Relaxed surfaces of ZnGeTeO6 (P42nm)

Miller indices refer to the conventional cell with roughly a = 4.6 Å, c = 9.0 Å. A slab's termination, or an adsorbate's site, needn't be the most stable one. Unless it was free, the lattice is the bulk crystal's, which may come from another functional.

A (100) slab (6 Ge, 36 O, 6 Te and 6 Zn atoms), relaxed in r2SCAN:
54
Lattice="4.5717 0 0 0 8.961 0 0 0 27.5549" pbc="T T F"
O 0.53 1.777 6.936
O 0.584 7.309 6.96
O 0.89 4.527 7.206
Zn 0.185 0.104 7.775
Ge 0.16 2.997 8.083
Te 0.094 5.98 8.132
O 3.62 4.434 8.758
O 3.563 1.574 8.884
O 3.488 7.315 8.879
O 1.33 2.921 9.486
O 1.331 6.04 9.538
O 1.398 8.908 9.486
Te 2.315 1.465 10.309
Zn 2.384 4.459 10.399
Ge 2.312 7.444 10.351
O 3.279 6.053 11.23
O 3.167 8.901 11.162
O 3.284 2.865 11.253
O 0.98 1.553 11.728
O 0.998 7.363 11.742
O 0.903 4.437 11.805
Ge 0.042 2.939 12.62
Te 0.042 5.958 12.647
Zn 0.036 8.946 12.623
O 3.682 1.555 13.521
O 3.747 4.429 13.46
O 3.659 7.356 13.556
O 1.373 2.875 13.999
O 1.396 6.035 14.034
O 1.461 8.91 14.095
Te 2.328 1.477 14.908
Zn 2.322 4.465 14.931
Ge 2.327 7.419 14.935
O 3.284 2.882 15.813
O 3.266 6.034 15.827
O 3.189 8.918 15.75
O 0.993 1.572 16.325
O 0.999 7.346 16.302
O 0.882 4.421 16.393
Ge 0.026 2.963 17.204
Te 0.03 5.945 17.246
Zn 0.098 8.939 17.156
O 3.617 1.559 18.017
O 3.684 4.428 18.069
O 3.615 7.402 18.069
O 1.202 2.835 18.676
O 1.278 6.055 18.671
O 1.334 8.914 18.797
Te 2.38 1.5 19.423
Ge 2.446 7.477 19.472
Zn 2.471 4.584 19.78
O 3.176 0.046 20.349
O 2.87 2.828 20.595
O 2.816 6.258 20.619

A (110) slab (8 Ge, 48 O, 8 Te and 8 Zn atoms), relaxed in r2SCAN:
72
Lattice="6.4653 0 0 0 8.961 0 0 0 26.5966" pbc="T T F"
O 0 2.842 7
O 0 6.205 7.009
O 0 0.025 7.096
Zn 0 4.549 7.835
Ge 0 7.464 8.19
Te 0 1.524 8.273
O 2.018 1.616 8.299
O 4.447 1.616 8.299
O 2.002 7.362 8.296
O 4.464 7.362 8.296
O 2.044 4.44 8.376
O 4.422 4.44 8.376
Zn 3.233 0.021 8.515
Te 3.233 5.959 8.638
Ge 3.233 2.947 8.67
O 0 8.922 9.5
O 0 2.847 9.704
O 0 6.071 9.669
O 3.233 2.911 10.458
O 3.233 6.019 10.487
O 3.233 8.918 10.536
Zn 0 8.944 11.513
Ge 0 2.944 11.555
O 1.202 4.429 11.647
O 5.264 4.429 11.647
Te 0 5.964 11.558
O 1.306 1.55 11.66
O 5.16 1.55 11.66
O 1.337 7.373 11.662
O 5.128 7.373 11.662
Te 3.233 1.464 11.764
Ge 3.233 7.447 11.802
Zn 3.233 4.464 11.901
O 3.233 8.919 12.961
O 3.233 2.854 13.074
O 3.233 6.063 13.059
O 0 2.854 13.523
O 0 6.063 13.537
O 0 8.919 13.635
Zn 0 4.464 14.695
Te 0 1.464 14.833
Ge 0 7.447 14.795
O 1.927 1.55 14.937
O 4.538 1.55 14.937
O 2.031 4.429 14.949
O 4.434 4.429 14.949
O 1.896 7.373 14.935
O 4.57 7.373 14.935
Ge 3.233 2.944 15.041
Te 3.233 5.964 15.038
Zn 3.233 8.944 15.083
O 0 2.911 16.138
O 0 6.019 16.109
O 0 8.918 16.06
O 3.233 2.847 16.893
O 3.233 6.071 16.928
O 3.233 8.922 17.096
Ge 0 2.947 17.926
Te 0 5.959 17.958
Zn 0 0.021 18.082
O 1.189 4.44 18.221
O 5.276 4.44 18.221
Te 3.233 1.524 18.324
O 1.215 1.616 18.298
O 5.251 1.616 18.298
O 1.231 7.362 18.301
O 5.234 7.362 18.301
Ge 3.233 7.464 18.407
Zn 3.233 4.549 18.761
O 3.233 0.025 19.501
O 3.233 2.842 19.597
O 3.233 6.205 19.587

A (111) slab (8 Ge, 48 O, 8 Te and 8 Zn atoms), relaxed in r2SCAN with the first 27 atoms held:
72
Lattice="6.4653 0 0 3.2326 9.5263 0 0 0 26.1666" pbc="T T F"
Te 6.465 8.738 10.937
O 4.526 8.816 10.965
O 8.405 8.816 10.965
O 3.233 3.943 11.269
Ge 6.465 0.591 11.435
O 6.465 6.897 11.544
O 1.196 1.991 11.94
O 5.269 1.991 11.94
Zn 3.233 2.022 11.951
O 3.233 6.611 12.335
Te 6.465 3.426 12.457
O 3.233 0.08 12.653
O 5.146 4.743 12.932
O 7.785 4.743 12.932
Ge 3.233 4.805 12.955
O 3.233 9.405 13.212
Zn 6.465 6.237 13.471
O 3.233 3.066 13.702
Te 3.233 7.641 13.978
O 5.172 7.719 14.006
O 7.758 7.719 14.006
O 6.465 2.846 14.31
Ge 6.465 9.02 14.475
O 3.233 5.8 14.585
O 2.037 0.894 14.98
O 4.429 0.894 14.98
Zn 6.465 0.925 14.992
O 6.421 2.121 6.983
O 4.394 0.624 7.738
O 3.02 5.28 7.655
O 1.826 0.495 7.855
Zn 8.163 6.711 7.92
Te 6.345 0.563 7.976
O 2.993 8.236 7.954
O 6.628 5.399 8.228
Zn 6.445 3.482 8.402
Ge 3.117 1.597 8.528
O 4.415 3.122 8.826
O 1.988 3.045 8.906
O 6.517 7.765 9.294
Te 3.218 4.526 9.354
O 6.383 1.258 9.699
O 4.53 5.878 9.865
Ge 6.401 5.91 9.952
O 8.418 5.926 9.958
O 3.227 0.983 10.226
Zn 3.28 7.337 10.469
O 6.461 4.169 10.658
O 6.465 5.552 15.413
Te 3.233 2.331 15.454
O 3.233 8.565 15.677
O 1.922 3.605 16.039
O 4.543 3.605 16.039
Ge 6.465 3.774 16.003
O 6.465 8.259 16.22
Zn 3.233 5.041 16.841
O 6.466 1.978 16.859
Te 6.465 6.499 17.144
O 4.466 6.604 17.159
O 8.464 6.604 17.159
O 3.233 1.61 17.31
Ge 3.233 7.947 17.357
O 6.465 4.647 17.661
Zn 6.465 9.221 17.964
O 4.416 9.212 18.136
O 8.515 9.212 18.135
Te 6.466 1.224 18.582
O 3.233 4.301 18.663
O 6.465 7.4 18.746
Ge 3.233 2.637 18.801
O 1.612 2.006 19.462
O 4.854 2.006 19.462

A (211) slab (12 Ge, 72 O, 12 Te and 12 Zn atoms), relaxed in r2SCAN with the first 45 atoms held:
108
Lattice="10.0598 0 0 4.1552 9.34 0 0 0 27.2035" pbc="T T F"
Zn 10.061 4.475 11.233
Zn 7.109 9.145 11.233
O 8.608 1.351 11.335
O 9.07 6.286 11.287
O 4.04 6.491 11.653
O 3.579 1.642 11.854
Ge 2.637 3.302 11.892
Ge 9.744 7.972 11.892
O 11.88 5.008 11.983
O 1.115 0.166 12.1
O 6.851 5.232 12.381
O 6.145 0.372 12.467
Te 5.322 2.108 12.562
O 4.347 3.783 12.591
Te 12.429 6.778 12.562
O 8.097 8.258 12.78
O 9.377 4.074 13.11
Zn 7.984 0.924 13.227
Zn 5.031 5.594 13.227
O 13.127 8.481 13.179
O 6.993 2.734 13.28
O 10.686 7.139 13.329
O 1.963 2.94 13.646
O 5.656 7.431 13.847
Ge 7.667 4.421 13.885
Ge 4.715 9.091 13.885
O 9.803 1.457 13.976
O 3.192 5.955 14.094
O 4.773 1.681 14.375
O 8.222 6.161 14.46
O 2.27 0.232 14.585
Te 10.352 3.227 14.555
Te 7.399 7.897 14.555
O 6.02 4.706 14.773
O 7.299 0.523 15.103
Zn 2.954 2.043 15.22
O 11.049 4.93 15.172
Zn 10.061 6.713 15.22
O 8.608 3.588 15.322
O 9.07 8.523 15.273
O 4.04 8.729 15.64
O 3.579 3.879 15.841
Ge 5.589 0.87 15.878
Ge 2.637 5.54 15.878
O 11.88 7.246 15.969
O 11.213 5.234 7.146
O 3.984 4.299 7.478
O 7.476 9.198 7.547
O 1.826 2.732 7.824
Ge 2.757 1.341 8.279
Ge 9.96 5.865 8.3
O 10.495 7.541 8.256
O 7.035 2.923 8.356
Te 2.452 4.492 8.465
Te 9.474 9.334 8.535
Zn 5.307 3.545 8.704
O 8.24 5.947 8.687
O 4.406 1.738 8.868
O 3.209 6.349 8.995
O 9.442 1.818 9.115
O 7.085 0.443 9.243
Zn 12.209 8.056 9.275
O 10.889 4.978 9.524
O 1.945 0.696 9.718
O 5.679 5.233 9.741
Ge 7.674 2.192 9.822
O 4.013 8.533 9.839
Ge 4.68 6.808 10.02
O 3.183 3.744 10.067
O 8.924 8.724 10.283
O 8.27 3.946 10.476
Te 7.424 5.636 10.534
O 6.445 7.337 10.496
Te 10.317 1.032 10.58
O 6.056 2.468 10.819
O 11.467 7.611 11.094
O 11.056 2.699 11.208
O 1.144 2.396 16.082
O 6.856 7.473 16.349
O 6.123 2.578 16.523
O 4.351 6.047 16.489
Te 5.292 4.344 16.607
Te 12.447 8.981 16.583
O 3.917 1.146 16.772
O 9.362 6.285 17.144
Zn 8.026 3.157 17.201
O 6.504 0.075 17.349
O 8.963 1.414 17.311
O 7.034 4.842 17.258
Zn 4.961 7.709 17.433
O 11.972 5.225 17.578
Ge 10.651 2.053 17.762
Ge 7.628 6.502 17.938
O 1.401 0.321 18.007
O 13.208 8.241 18.085
O 9.785 3.573 18.193
O 4.71 4.037 18.364
Te 3.237 0.766 18.469
O 8.03 8.314 18.575
O 2.244 2.428 18.691
Te 10.356 5.568 18.712
O 6.045 6.766 18.718
Zn 2.977 4.332 18.996
Zn 9.911 8.81 19.108
O 8.57 5.695 19.38
O 10.876 7.254 19.359
O 4.633 1.125 19.616
O 11.437 4.747 20.016
